Relaxed point defects in SnZn15Te16 (I-43m)

Each is one defect in a periodic cell, named by the atoms that it adds and removes. Nearby atoms may have rearranged, and its site needn't be the most stable one. Unless it was free, the lattice is the bulk crystal's, which may come from another functional.

One interstitial Sn atom (Sn3Te32Zn30, charge +2), loosely relaxed in r2SCAN+rVV10:
65
Lattice="0 0 -12.2904 0 12.2904 0 12.2904 0 0" pbc="T T T"
Zn 9.144 9.197 -12.264
Zn 6.093 6.162 -12.239
Zn 3.189 9.146 -12.189
Te 7.578 1.516 -10.775
Sn 10.694 1.461 -10.83
Te 10.809 4.677 -10.769
Te 1.481 7.714 -10.772
Te 1.663 1.546 -10.744
Te 4.601 4.647 -10.685
Te 7.638 7.662 -10.725
Te 4.619 10.811 -10.749
Te 10.518 10.535 -10.417
Zn 6.155 9.288 -9.267
Zn 6.128 3.124 -9.166
Zn 3.042 6.227 -9.239
Zn 9.285 6.25 -9.23
Zn 3.135 0.001 -9.134
Zn 0.151 3.177 -9.099
Zn 0.068 9.169 -9.076
Zn 9.008 12.243 -8.958
Te 8.048 4.382 -7.91
Te 4.396 7.989 -7.843
Te 10.802 1.516 -7.613
Te 4.601 1.607 -7.644
Te 1.618 4.674 -7.617
Te 10.763 7.689 -7.614
Te 1.527 10.812 -7.65
Te 7.574 10.701 -7.543
Sn 5.959 5.922 -6.373
Zn 6.094 0.053 -6.13
Zn 3.043 3.056 -6.063
Zn 12.282 6.148 -6.145
Zn 9.225 9.213 -6.074
Zn 3.009 9.323 -6.07
Zn 0.006 12.228 -6.084
Zn 9.285 3.064 -6.041
Te 1.48 1.523 -4.578
Te 7.639 1.567 -4.629
Te 10.763 4.679 -4.603
Te 1.541 7.645 -4.647
Te 7.646 7.68 -4.613
Te 4.649 10.784 -4.615
Te 10.737 10.764 -4.545
Te 4.401 4.449 -4.301
Zn 9.145 0.028 -3.094
Zn 3.189 0.106 -3.146
Zn 0.067 3.217 -3.122
Zn 9.223 6.219 -3.081
Zn 0.009 9.159 -3.13
Zn 6.141 9.227 -3.066
Zn 6.158 3.023 -3.001
Zn 3.009 6.221 -2.969
Te 10.517 1.876 -1.755
Te 1.94 10.464 -1.829
Te 7.575 4.75 -1.591
Te 4.621 1.542 -1.479
Te 1.528 4.642 -1.478
Te 4.649 7.676 -1.509
Te 10.736 7.745 -1.527
Te 7.699 10.744 -1.547
Sn 12.286 11.935 -0.356
Zn 0.005 6.206 -0.064
Zn 6.122 12.219 -0.071
Zn 3.135 3.156 0.001
Zn 9.013 3.343 -0.045

One interstitial Sn atom (Sn3Te32Zn30, charge +1, atomic moments summing to 0.6 μB), relaxed in r2SCAN+rVV10:
65
Lattice="0 0 -12.2904 0 12.2904 0 12.2904 0 0" pbc="T T T"
Zn 3.142 3.18 -12.281
Zn 12.27 6.184 -12.289
Zn 9.116 9.135 -12.264
Zn 9.134 3.248 -12.225
Zn 6.08 6.19 -12.234
Zn 3.115 9.221 -12.186
Sn 11.234 1.074 -11.218
Te 7.669 1.515 -10.777
Te 1.513 7.688 -10.758
Te 1.72 1.641 -10.651
Te 4.623 4.656 -10.674
Te 10.829 4.658 -10.728
Te 7.624 7.655 -10.685
Te 4.618 10.824 -10.733
Te 10.521 10.412 -10.338
Zn 6.181 3.07 -9.221
Zn 3.07 6.226 -9.201
Zn 9.316 6.214 -9.236
Zn 6.196 9.351 -9.239
Zn 3.142 0.01 -9.112
Zn 0.146 3.183 -9.106
Zn 9.132 0.067 -9.045
Zn 0.129 9.119 -9.048
Te 8.006 4.411 -7.88
Te 4.421 8.034 -7.839
Te 4.622 1.618 -7.635
Te 10.828 1.562 -7.634
Te 1.615 4.708 -7.584
Te 10.766 7.681 -7.597
Te 1.525 10.83 -7.632
Te 7.628 10.799 -7.568
Sn 5.95 5.959 -6.333
Zn 12.27 0.002 -6.107
Zn 6.08 0.058 -6.102
Zn 3.07 3.09 -6.066
Zn 9.316 3.055 -6.077
Zn 0.005 6.184 -6.109
Zn 9.208 9.231 -6.115
Zn 3.025 9.354 -6.066
Te 1.513 1.534 -4.603
Te 7.625 1.605 -4.636
Te 10.766 4.695 -4.612
Te 1.585 7.674 -4.617
Te 7.667 7.704 -4.588
Te 4.609 10.809 -4.554
Te 10.749 10.753 -4.593
Te 4.422 4.451 -4.259
Zn 9.118 0.026 -3.156
Zn 0.129 3.246 -3.174
Zn 3.114 0.105 -3.07
Zn 9.207 6.177 -3.062
Zn 0.078 9.179 -3.112
Zn 6.128 9.229 -3.062
Zn 6.197 3.052 -2.94
Zn 3.027 6.224 -2.938
Te 10.521 1.954 -1.88
Te 1.705 10.692 -1.598
Te 4.618 1.559 -1.467
Te 1.525 4.659 -1.462
Te 7.629 4.723 -1.493
Te 4.609 7.738 -1.483
Te 10.749 7.698 -1.537
Te 7.656 10.766 -1.525
Sn 11.228 11.301 -0.99
Zn 6.118 0.001 0.001

Te in place of one Zn atom (Sn2Te33Zn29, charge +4), loosely relaxed in r2SCAN+rVV10:
64
Lattice="0 0 -12.2904 0 12.2904 0 12.2904 0 0" pbc="T T T"
Zn 6.172 0.016 -12.282
Zn 9.184 3.14 -12.238
Zn 3.151 9.219 -12.245
Te 7.714 1.538 -10.757
Te 10.767 4.629 -10.769
Te 1.584 7.682 -10.777
Te 7.589 7.682 -10.831
Te 4.633 10.782 -10.754
Te 1.611 1.562 -10.734
Te 4.63 4.593 -10.74
Te 10.692 10.64 -10.636
Zn 9.189 6.224 -9.38
Zn 6.139 3.04 -9.253
Zn 12.218 3.03 -9.264
Zn 3.129 6.168 -9.284
Zn 6.207 9.275 -9.269
Zn 9.183 0.057 -9.152
Zn 0.249 9.276 -9.208
Zn 3.135 12.248 -9.179
Te 10.571 7.992 -7.984
Te 1.7 4.432 -7.863
Te 10.767 1.526 -7.664
Te 4.63 1.552 -7.701
Te 7.776 4.555 -7.738
Te 4.545 7.787 -7.709
Te 7.64 10.798 -7.679
Te 1.611 10.794 -7.617
Te 11.622 5.58 -6.715
Zn 9.241 9.381 -6.161
Zn 6.08 12.274 -6.153
Zn 0.011 0.006 -6.137
Zn 9.189 2.915 -6.068
Zn 3.13 3.011 -6.127
Sn 6.172 6.177 -6.115
Zn 3.006 9.267 -5.93
Te 1.586 1.517 -4.611
Te 7.588 1.465 -4.612
Te 1.5 7.648 -4.646
Te 4.638 10.763 -4.567
Te 10.793 10.775 -4.586
Te 4.543 4.584 -4.505
Te 7.819 7.773 -4.522
Te 10.574 4.31 -4.301
Zn 0.028 9.142 -3.152
Zn 3.151 0.048 -3.075
Zn 9.188 12.26 -3.133
Zn 6.208 3.025 -3.017
Zn 0.252 3.086 -3.017
Zn 3.006 6.366 -3.027
Zn 6.147 9.3 -2.995
Zn 9.243 6.134 -2.914
Te 10.693 1.658 -1.655
Te 1.596 10.676 -1.618
Te 4.63 1.543 -1.513
Te 7.642 4.617 -1.496
Te 1.612 4.679 -1.5
Te 4.64 7.728 -1.53
Te 10.793 7.709 -1.519
Te 7.734 10.789 -1.508
Zn 3.135 3.118 -0.046
Zn 6.08 6.14 -0.02
Zn 0.01 6.157 0.001
Zn 9.186 9.164 -0.036
Sn 12.227 12.27 -0.026

Te in place of one Zn atom (Sn2Te33Zn29, charge +2), relaxed in r2SCAN+rVV10:
64
Lattice="0 0 -12.2904 0 12.2904 0 12.2904 0 0" pbc="T T T"
Sn 12.282 0.004 -12.288
Zn 3.17 3.155 -12.284
Zn 9.206 3.138 -12.21
Zn 3.147 9.221 -12.233
Te 7.716 1.5 -10.792
Te 10.816 4.633 -10.777
Te 1.523 7.69 -10.823
Te 7.612 7.715 -10.806
Te 4.617 10.838 -10.781
Te 1.624 1.61 -10.684
Te 4.674 4.635 -10.687
Te 10.692 10.655 -10.671
Zn 9.23 6.213 -9.394
Zn 3.173 6.321 -9.284
Zn 6.19 9.353 -9.29
Zn 9.209 0.083 -9.154
Zn 6.271 3.079 -9.217
Zn 12.26 3.131 -9.164
Zn 0.22 9.277 -9.211
Zn 3.17 0.01 -9.139
Te 10.582 7.972 -7.951
Te 8.051 4.445 -7.846
Te 1.854 4.467 -7.83
Te 4.434 8.089 -7.834
Te 10.818 1.519 -7.659
Te 4.674 1.608 -7.66
Te 7.676 10.818 -7.68
Te 1.577 10.835 -7.637
Te 11.739 5.597 -6.697
Sn 5.838 5.867 -6.43
Zn 6.117 0 -6.145
Zn 9.229 2.898 -6.079
Zn 9.13 9.266 -6.104
Zn 12.267 12.253 -6.141
Zn 3.174 3.013 -5.976
Zn 3.008 9.331 -5.981
Te 7.621 7.611 -4.683
Te 1.526 1.473 -4.603
Te 7.611 1.487 -4.577
Te 1.573 7.709 -4.589
Te 10.741 10.727 -4.617
Te 4.648 10.793 -4.567
Te 10.581 4.343 -4.323
Te 4.434 4.462 -4.207
Zn 12.269 9.134 -3.159
Zn 3.149 0.062 -3.074
Zn 6.165 9.196 -3.099
Zn 9.177 12.221 -3.13
Zn 0.218 3.083 -3.018
Zn 9.132 6.19 -3.029
Zn 3.007 6.316 -2.966
Zn 6.189 3.006 -2.942
Te 10.689 1.625 -1.64
Te 10.741 7.677 -1.566
Te 1.581 10.664 -1.633
Te 7.692 10.737 -1.557
Te 4.618 1.515 -1.457
Te 7.677 4.613 -1.477
Te 1.579 4.656 -1.462
Te 4.648 7.728 -1.501
Zn 9.177 9.164 -0.071
Zn 6.118 6.149 -0.003
Zn 12.268 6.15 -0.043
Zn 6.179 12.274 -0.023

Zn in place of one Te atom (Sn2Te31Zn31, charge +2), relaxed in r2SCAN+rVV10:
64
Lattice="0 0 -12.2904 0 12.2904 0 12.2904 0 0" pbc="T T T"
Zn 6.167 6.169 -12.283
Sn 0.246 0.252 -12.05
Te 7.674 1.462 -10.816
Te 10.816 4.543 -10.81
Te 1.461 7.675 -10.816
Te 10.675 10.676 -10.791
Te 4.544 10.817 -10.809
Te 4.659 4.659 -10.659
Te 7.681 7.682 -10.731
Zn 1.966 1.96 -10.251
Zn 9.342 6.17 -9.291
Zn 6.17 9.342 -9.29
Zn 6.241 3.023 -9.242
Zn 3.022 6.241 -9.243
Zn 12.285 9.208 -9.241
Zn 9.206 12.285 -9.241
Zn 12.214 3.287 -8.994
Zn 3.288 12.216 -8.994
Te 8.021 4.407 -7.883
Te 4.407 8.02 -7.883
Te 10.818 1.473 -7.731
Te 10.778 7.681 -7.69
Te 1.475 10.818 -7.731
Te 7.682 10.778 -7.688
Te 4.671 1.62 -7.594
Te 1.62 4.669 -7.596
Sn 5.818 5.819 -6.444
Zn 9.145 9.144 -6.179
Zn 9.339 2.999 -6.118
Zn 12.286 6.18 -6.101
Zn 2.999 9.338 -6.117
Zn 12.232 12.231 -6.131
Zn 6.18 12.286 -6.098
Zn 3.033 3.034 -6.012
Te 7.567 7.565 -4.715
Te 10.681 10.682 -4.652
Te 1.458 1.455 -4.606
Te 7.688 1.556 -4.599
Te 10.776 4.593 -4.6
Te 1.554 7.688 -4.599
Te 4.593 10.775 -4.6
Te 4.4 4.402 -4.233
Zn 12.279 3.034 -3.08
Zn 9.144 6.103 -3.138
Zn 6.103 9.142 -3.138
Zn 12.194 9.153 -3.126
Zn 9.151 12.196 -3.128
Zn 3.036 12.278 -3.079
Zn 6.171 2.983 -2.938
Zn 2.98 6.173 -2.937
Te 10.663 1.49 -1.617
Te 10.681 7.626 -1.597
Te 1.489 10.664 -1.614
Te 7.626 10.681 -1.599
Te 4.554 1.455 -1.465
Te 1.455 4.552 -1.465
Te 7.677 4.593 -1.505
Te 4.591 7.679 -1.505
Zn 3.305 3.304 -0.118
Zn 9.158 9.16 -0.081
Zn 9.2 3.039 -0.001
Zn 12.227 6.156 -0.037
Zn 3.039 9.202 0
Zn 6.157 12.226 -0.038

Zn in place of one Te atom (Sn2Te31Zn31, charge +4), loosely relaxed in r2SCAN+rVV10:
64
Lattice="0 0 -12.2904 0 12.2904 0 12.2904 0 0" pbc="T T T"
Zn 9.217 3.05 -12.268
Zn 12.277 6.141 -12.277
Zn 3.046 9.217 -12.272
Zn 6.14 12.27 -12.282
Sn 0.095 0.095 -11.925
Te 7.621 1.563 -10.759
Te 10.753 4.593 -10.78
Te 1.568 7.622 -10.755
Te 4.594 10.747 -10.782
Te 7.612 7.612 -10.715
Te 10.507 10.505 -10.664
Te 2.115 2.111 -10.468
Zn 3.961 3.958 -9.847
Zn 9.307 6.195 -9.28
Zn 6.197 9.307 -9.276
Zn 0.002 3.199 -9.176
Zn 12.282 9.153 -9.209
Zn 3.196 12.284 -9.182
Zn 9.155 12.282 -9.211
Zn 6.191 3.015 -9.102
Zn 3.057 6.181 -9.131
Te 10.789 1.514 -7.781
Te 1.512 10.786 -7.779
Te 7.799 4.552 -7.722
Te 10.752 7.661 -7.662
Te 4.553 7.801 -7.72
Te 7.662 10.755 -7.662
Te 4.662 1.499 -7.571
Te 1.512 4.674 -7.581
Zn 2.988 2.993 -6.182
Zn 9.278 9.279 -6.205
Zn 12.284 12.285 -6.189
Zn 9.338 2.952 -6.115
Sn 6.182 6.184 -6.116
Zn 12.253 6.207 -6.064
Zn 2.948 9.333 -6.113
Zn 6.209 12.251 -6.06
Te 1.498 1.499 -4.613
Te 7.735 1.514 -4.616
Te 4.526 4.526 -4.579
Te 10.74 4.59 -4.634
Te 1.512 7.733 -4.613
Te 4.589 10.737 -4.635
Te 10.762 10.763 -4.624
Te 7.781 7.779 -4.487
Zn 6.213 3.017 -3.109
Zn 12.243 3.049 -3.127
Zn 3.017 6.212 -3.109
Zn 12.232 9.219 -3.076
Zn 3.049 12.243 -3.13
Zn 9.217 12.234 -3.076
Zn 9.286 6.054 -3.015
Zn 6.055 9.285 -3.017
Te 4.66 1.46 -1.65
Te 10.689 1.544 -1.584
Te 1.463 4.658 -1.647
Te 1.542 10.693 -1.586
Te 7.673 4.546 -1.545
Te 4.546 7.674 -1.547
Te 10.748 7.659 -1.535
Te 7.661 10.745 -1.538
Zn 2.804 2.8 -0.541
Zn 6.361 6.363 -0.277
Zn 9.101 9.099 -0.067

Zn in place of one Te atom (Sn2Te31Zn31, charge -2), loosely relaxed in r2SCAN+rVV10:
64
Lattice="0 0 -12.2904 0 12.2904 0 12.2904 0 0" pbc="T T T"
Zn 6.146 6.146 -12.278
Zn 9.258 9.259 -12.241
Sn 0.984 0.992 -11.297
Te 7.671 1.462 -10.827
Te 4.568 4.569 -10.796
Te 10.751 4.586 -10.818
Te 1.46 7.673 -10.828
Te 7.68 7.676 -10.761
Te 4.591 10.745 -10.823
Te 10.8 10.8 -10.814
Zn 2.493 2.465 -9.84
Zn 0.013 2.828 -9.464
Zn 2.815 12.278 -9.479
Zn 6.139 2.997 -9.292
Zn 2.993 6.141 -9.293
Zn 9.298 6.149 -9.309
Zn 12.218 9.238 -9.265
Zn 6.153 9.295 -9.309
Zn 9.238 12.22 -9.266
Te 7.954 4.363 -7.925
Te 4.362 7.956 -7.928
Te 4.57 1.493 -7.718
Te 10.752 1.472 -7.704
Te 1.491 4.579 -7.71
Te 10.743 7.662 -7.69
Te 1.469 10.749 -7.701
Te 7.66 10.747 -7.692
Sn 5.935 5.937 -6.352
Zn 9.216 9.219 -6.161
Zn 12.229 12.233 -6.165
Zn 6.147 0.011 -6.143
Zn 2.993 2.996 -6.148
Zn 9.297 2.979 -6.141
Zn 0.004 6.15 -6.139
Zn 2.978 9.295 -6.138
Te 1.46 1.461 -4.618
Te 7.681 1.527 -4.612
Te 10.742 4.599 -4.627
Te 1.523 7.682 -4.609
Te 7.677 7.678 -4.611
Te 4.599 10.745 -4.631
Te 10.72 10.722 -4.593
Te 4.362 4.362 -4.334
Zn 12.217 3.023 -3.053
Zn 9.215 6.128 -3.07
Zn 6.127 9.217 -3.072
Zn 3.024 12.217 -3.055
Zn 9.259 0.047 -3.03
Zn 6.155 2.982 -2.997
Zn 2.979 6.152 -2.997
Zn 0.044 9.263 -3.027
Te 10.719 7.697 -1.568
Te 7.697 10.72 -1.569
Te 4.595 1.466 -1.548
Te 10.8 1.476 -1.49
Te 1.466 4.592 -1.545
Te 7.659 4.598 -1.541
Te 4.599 7.658 -1.544
Te 1.477 10.802 -1.488
Zn 9.238 3.023 -0.069
Zn 12.229 6.127 -0.056
Zn 3.024 9.235 -0.072
Zn 6.128 12.231 -0.058
Zn 2.809 2.807 -0.029

Zn in place of one Te atom (Sn2Te31Zn31, charge -4), relaxed in r2SCAN+rVV10:
64
Lattice="0 0 -12.2904 0 12.2904 0 12.2904 0 0" pbc="T T T"
Zn 9.203 9.208 -12.156
Zn 5.947 5.98 -12.144
Zn 3.271 3.354 -11.816
Te 7.854 1.436 -10.863
Te 1.438 7.846 -10.877
Te 1.478 1.477 -10.772
Te 7.648 7.647 -10.752
Te 10.824 4.67 -10.737
Te 4.679 10.819 -10.736
Zn 4.775 4.688 -10.626
Te 10.542 10.523 -10.296
Zn 3.059 6.088 -9.773
Zn 6.162 3.04 -9.635
Zn 3.065 0.032 -9.183
Zn 0.03 3.044 -9.175
Zn 9.219 6.17 -9.201
Zn 6.185 9.214 -9.19
Zn 9.165 0.058 -9.023
Zn 0.077 9.152 -9.016
Sn 4.895 4.951 -7.943
Te 7.852 4.453 -7.794
Te 4.414 7.871 -7.836
Te 4.622 1.505 -7.63
Te 10.771 1.562 -7.573
Te 1.51 4.601 -7.636
Te 10.761 7.65 -7.581
Te 1.568 10.783 -7.577
Te 7.667 10.75 -7.577
Zn 0.02 0.02 -6.076
Zn 6.134 0.006 -6.103
Zn 0.023 6.122 -6.108
Zn 3.116 3.113 -6.022
Zn 9.232 3.146 -6.036
Zn 3.152 9.237 -6.037
Zn 9.193 9.178 -6.005
Te 7.57 7.572 -4.767
Te 7.634 1.586 -4.576
Te 10.771 4.694 -4.554
Te 1.587 7.641 -4.582
Te 1.545 1.542 -4.524
Te 4.629 4.625 -4.486
Te 4.696 10.77 -4.547
Te 10.775 10.774 -4.539
Zn 3.276 0.122 -3.063
Zn 9.211 0.087 -3.065
Zn 0.115 3.265 -3.076
Zn 9.144 6.286 -3.128
Zn 0.086 9.211 -3.063
Zn 6.298 9.151 -3.125
Zn 3.139 6.118 -2.967
Zn 6.109 3.137 -2.949
Te 10.623 1.877 -1.716
Te 1.865 10.635 -1.711
Te 7.685 4.748 -1.538
Te 4.736 7.698 -1.545
Te 10.726 7.771 -1.544
Te 7.768 10.742 -1.534
Te 4.616 1.62 -1.404
Te 1.599 4.637 -1.427
Zn 6.183 0.003 -0.07
Zn 12.274 6.195 -0.077
Sn 11.996 12.007 -0.138
Zn 9.19 3.269 0.001
Zn 3.262 9.205 0

Zn in place of one Te atom (Sn2Te31Zn31, charge +1, atomic moments summing to 0.5 μB), relaxed in r2SCAN+rVV10:
64
Lattice="0 0 -12.2904 0 12.2904 0 12.2904 0 0" pbc="T T T"
Zn 9.193 3.062 -12.287
Zn 6.15 6.15 -12.256
Zn 3.063 9.192 -12.286
Sn 0.237 0.237 -11.991
Te 7.681 1.467 -10.805
Te 10.754 4.611 -10.816
Te 1.467 7.681 -10.804
Te 10.669 10.668 -10.753
Te 4.611 10.752 -10.816
Te 7.683 7.684 -10.742
Te 4.647 4.647 -10.632
Zn 1.826 1.824 -10.308
Zn 3.212 0.05 -9.254
Zn 0.054 3.215 -9.254
Zn 9.319 6.191 -9.281
Zn 6.193 9.32 -9.28
Zn 9.219 0.016 -9.198
Zn 6.225 3.007 -9.209
Zn 3.008 6.226 -9.209
Zn 0.017 9.218 -9.196
Te 8.016 4.409 -7.874
Te 4.41 8.017 -7.873
Te 10.848 1.525 -7.759
Te 1.526 10.846 -7.755
Te 10.778 7.679 -7.67
Te 7.681 10.78 -7.668
Te 4.66 1.571 -7.613
Te 1.573 4.661 -7.612
Sn 5.845 5.845 -6.403
Zn 9.162 9.161 -6.168
Zn 12.247 12.247 -6.183
Zn 6.161 0.008 -6.093
Zn 3.025 3.024 -6.078
Zn 9.352 2.986 -6.126
Zn 0.007 6.159 -6.094
Zn 2.987 9.352 -6.122
Te 7.596 7.595 -4.676
Te 10.708 10.707 -4.662
Te 1.46 1.458 -4.612
Te 7.69 1.555 -4.588
Te 10.77 4.588 -4.585
Te 1.552 7.691 -4.588
Te 4.59 10.771 -4.584
Te 4.37 4.371 -4.247
Zn 12.285 3.028 -3.072
Zn 9.153 6.1 -3.113
Zn 6.102 9.153 -3.114
Zn 12.215 9.183 -3.121
Zn 9.179 12.214 -3.123
Zn 3.031 12.285 -3.07
Zn 6.146 2.975 -2.935
Zn 2.974 6.148 -2.936
Te 10.67 1.499 -1.592
Te 10.695 7.65 -1.599
Te 1.501 10.671 -1.59
Te 7.647 10.696 -1.599
Te 7.653 4.593 -1.509
Te 4.594 7.653 -1.51
Te 4.545 1.454 -1.438
Te 1.45 4.547 -1.442
Zn 9.168 9.171 -0.076
Zn 3.258 3.266 -0.044
Zn 12.218 6.167 -0.025
Zn 6.165 12.219 -0.024

Zn in place of one Te atom (Sn2Te31Zn31, charge +3, atomic moments summing to 0.7 μB), relaxed in r2SCAN+rVV10:
64
Lattice="0 0 -12.2904 0 12.2904 0 12.2904 0 0" pbc="T T T"
Zn 9.212 3.047 -12.27
Zn 12.27 6.137 -12.288
Zn 3.048 9.21 -12.271
Sn 0.11 0.109 -11.919
Te 7.622 1.544 -10.773
Te 10.775 4.579 -10.798
Te 1.547 7.62 -10.771
Te 4.58 10.772 -10.798
Te 7.622 7.619 -10.697
Te 10.517 10.517 -10.675
Te 2.149 2.148 -10.448
Zn 4.004 4.004 -9.78
Zn 9.327 6.159 -9.287
Zn 6.162 9.326 -9.287
Zn 3.196 0.014 -9.175
Zn 0.015 3.194 -9.173
Zn 12.281 9.154 -9.214
Zn 9.155 12.28 -9.213
Zn 6.236 3.013 -9.093
Zn 3.024 6.232 -9.096
Te 10.808 1.494 -7.787
Te 7.921 4.48 -7.781
Te 4.483 7.921 -7.782
Te 1.496 10.808 -7.789
Te 10.751 7.661 -7.67
Te 7.662 10.75 -7.668
Te 4.671 1.513 -7.561
Te 1.515 4.673 -7.563
Sn 6.134 6.134 -6.173
Zn 9.252 9.25 -6.187
Zn 12.277 12.275 -6.191
Zn 9.354 2.947 -6.143
Zn 3.001 3.003 -6.129
Zn 12.248 6.212 -6.059
Zn 2.947 9.351 -6.145
Zn 6.213 12.247 -6.058
Te 1.482 1.481 -4.613
Te 7.743 1.518 -4.619
Te 10.741 4.585 -4.632
Te 1.518 7.742 -4.619
Te 4.586 10.739 -4.634
Te 10.757 10.756 -4.636
Te 4.464 4.464 -4.461
Te 7.783 7.779 -4.479
Zn 6.204 3.008 -3.098
Zn 12.242 3.04 -3.128
Zn 3.008 6.203 -3.098
Zn 12.225 9.21 -3.082
Zn 3.044 12.241 -3.129
Zn 9.21 12.225 -3.082
Zn 9.266 6.073 -3.038
Zn 6.074 9.264 -3.041
Te 4.657 1.447 -1.637
Te 10.687 1.532 -1.583
Te 1.448 4.656 -1.638
Te 1.534 10.688 -1.583
Te 7.673 4.551 -1.542
Te 4.553 7.672 -1.543
Te 10.743 7.652 -1.536
Te 7.652 10.74 -1.538
Zn 2.817 2.816 -0.533
Zn 6.382 6.381 -0.27
Zn 9.101 9.1 -0.066
Zn 6.139 12.266 0.001

Sn in place of one Te atom (Sn3Te31Zn30, charge -2), relaxed in r2SCAN+rVV10:
64
Lattice="0 0 -12.2904 0 12.2904 0 12.2904 0 0" pbc="T T T"
Zn 2.907 2.902 -12.216
Zn 9.183 3.221 -12.222
Zn 6.095 6.097 -12.237
Zn 3.221 9.185 -12.223
Zn 9.213 9.214 -12.195
Sn 1.35 1.349 -10.945
Te 7.724 1.516 -10.774
Te 4.558 4.559 -10.758
Te 1.515 7.726 -10.775
Te 10.797 4.68 -10.747
Te 7.638 7.636 -10.738
Te 4.681 10.795 -10.746
Te 10.557 10.557 -10.387
Zn 2.903 0.076 -9.39
Zn 0.078 2.902 -9.388
Zn 6.137 3.033 -9.254
Zn 3.032 6.14 -9.256
Zn 9.301 6.212 -9.266
Zn 6.213 9.299 -9.265
Zn 9.185 0.068 -9.07
Zn 0.069 9.185 -9.07
Te 7.973 4.395 -7.895
Te 4.396 7.973 -7.895
Te 4.555 1.531 -7.731
Te 1.528 4.559 -7.731
Te 10.797 1.542 -7.611
Te 10.764 7.667 -7.607
Te 1.545 10.796 -7.611
Te 7.666 10.765 -7.606
Sn 5.977 5.978 -6.313
Zn 6.095 0.053 -6.195
Zn 0.051 6.098 -6.193
Zn 3.03 3.034 -6.147
Zn 9.301 3.024 -6.079
Zn 3.025 9.299 -6.078
Zn 9.271 9.271 -6.088
Zn 12.283 12.281 -6.114
Te 7.638 1.553 -4.653
Te 1.55 7.639 -4.652
Te 1.514 1.514 -4.562
Te 10.765 4.683 -4.624
Te 7.727 7.726 -4.564
Te 4.685 10.764 -4.625
Te 10.784 10.785 -4.524
Te 4.394 4.395 -4.314
Zn 3.221 0.066 -3.105
Zn 9.214 0.096 -3.076
Zn 0.067 3.22 -3.105
Zn 0.092 9.215 -3.076
Zn 6.214 3.025 -2.99
Zn 3.022 6.213 -2.989
Zn 9.271 6.202 -3.019
Zn 6.203 9.27 -3.02
Te 10.557 1.904 -1.732
Te 1.902 10.556 -1.733
Te 4.682 1.543 -1.495
Te 1.543 4.679 -1.493
Te 7.665 4.685 -1.525
Te 4.685 7.666 -1.525
Te 10.784 7.767 -1.505
Te 7.767 10.784 -1.507
Sn 11.985 11.986 -0.306
Zn 12.281 6.177 -0.008
Zn 6.178 12.281 -0.008

Sn in place of one Te atom (Sn3Te31Zn30, charge -1, atomic moments summing to 0.6 μB), loosely relaxed in r2SCAN+rVV10:
64
Lattice="0 0 -12.2904 0 12.2904 0 12.2904 0 0" pbc="T T T"
Zn 3.019 3.018 -12.269
Zn 6.141 6.141 -12.261
Zn 9.202 9.204 -12.282
Sn 0.047 0.045 -12.244
Zn 9.18 3.151 -12.244
Zn 3.152 9.181 -12.244
Te 7.687 1.497 -10.793
Te 4.62 4.62 -10.754
Te 10.776 4.64 -10.77
Te 1.496 7.688 -10.793
Te 7.676 7.676 -10.752
Te 4.64 10.776 -10.768
Sn 1.648 1.648 -10.642
Te 10.615 10.616 -10.558
Zn 3.019 0.021 -9.272
Zn 0.021 3.019 -9.271
Zn 6.148 3.036 -9.254
Zn 3.034 6.147 -9.255
Zn 9.297 6.193 -9.284
Zn 6.193 9.296 -9.283
Zn 9.18 0.046 -9.139
Zn 0.046 9.181 -9.139
Te 7.98 4.391 -7.899
Te 4.39 7.979 -7.899
Te 4.62 1.535 -7.671
Te 10.776 1.52 -7.65
Te 1.534 4.62 -7.67
Te 1.52 10.777 -7.651
Te 10.759 7.669 -7.649
Te 7.668 10.759 -7.649
Sn 5.972 5.972 -6.318
Zn 6.141 0.029 -6.149
Zn 3.034 3.035 -6.144
Zn 9.297 3.005 -6.097
Zn 0.028 6.141 -6.149
Zn 9.236 9.236 -6.139
Zn 3.005 9.297 -6.097
Zn 12.27 12.27 -6.148
Te 1.497 1.497 -4.602
Te 7.676 1.539 -4.614
Te 10.759 4.641 -4.622
Te 1.538 7.676 -4.614
Te 7.714 7.714 -4.576
Te 4.642 10.759 -4.622
Te 10.752 10.753 -4.584
Te 4.389 4.391 -4.311
Zn 3.152 0.046 -3.11
Zn 9.202 0.008 -3.087
Zn 0.046 3.151 -3.109
Zn 9.236 6.152 -3.055
Zn 0.008 9.203 -3.088
Zn 6.151 9.235 -3.055
Zn 6.193 3.007 -2.994
Zn 3.005 6.193 -2.993
Te 10.615 1.731 -1.674
Te 1.733 10.614 -1.676
Te 4.64 1.521 -1.515
Te 1.521 4.64 -1.513
Te 7.668 4.642 -1.532
Te 4.642 7.668 -1.531
Te 10.753 7.706 -1.537
Te 7.704 10.753 -1.537
Zn 12.27 6.142 -0.02
Zn 6.141 12.271 -0.019
